Relaxed surfaces of Hf3Te2 (P4/mnc)

Miller indices refer to the conventional cell with roughly a = 8.2 Å, c = 19.2 Å. A slab's termination, or an adsorbate's site, needn't be the most stable one. Unless it was free, the lattice is the bulk crystal's, which may come from another functional.

A (001) slab (30 Hf and 20 Te atoms), relaxed in r2SCAN+rVV10:
50
Lattice="8.2295 0 0 0 8.2295 0 0 0 30.7579" pbc="T T F"
Te 2.469 0.823 7.529
Te 7.407 2.469 7.529
Te 4.115 4.115 7.534
Te 0.823 5.761 7.529
Te 5.761 7.407 7.529
Hf 0 0 8.861
Hf 4.938 1.647 8.856
Hf 1.647 3.291 8.856
Hf 6.583 4.938 8.856
Hf 3.291 6.583 8.856
Hf 2.474 0.821 10.557
Hf 7.409 2.474 10.557
Hf 4.115 4.115 10.567
Hf 0.821 5.755 10.557
Hf 5.755 7.409 10.557
Hf 0 0 12.248
Hf 4.938 1.653 12.266
Hf 1.653 3.292 12.266
Hf 6.576 4.938 12.266
Hf 3.292 6.576 12.266
Te 2.466 0.813 13.577
Te 7.416 2.466 13.577
Te 4.115 4.115 13.623
Te 0.813 5.764 13.577
Te 5.764 7.416 13.577
Te 0 0 17.135
Te 3.302 1.649 17.181
Te 6.581 3.302 17.181
Te 1.649 4.928 17.181
Te 4.928 6.581 17.181
Hf 5.768 0.823 18.492
Hf 0.823 2.462 18.492
Hf 4.115 4.115 18.51
Hf 7.406 5.768 18.492
Hf 2.462 7.406 18.492
Hf 0 0 20.191
Hf 3.294 1.641 20.201
Hf 6.589 3.294 20.201
Hf 1.641 4.935 20.201
Hf 4.935 6.589 20.201
Hf 5.761 0.823 21.901
Hf 0.823 2.468 21.901
Hf 4.115 4.115 21.897
Hf 7.406 5.761 21.901
Hf 2.468 7.406 21.901
Te 0 0 23.224
Te 3.292 1.646 23.229
Te 6.583 3.292 23.229
Te 1.646 4.937 23.229
Te 4.937 6.583 23.229
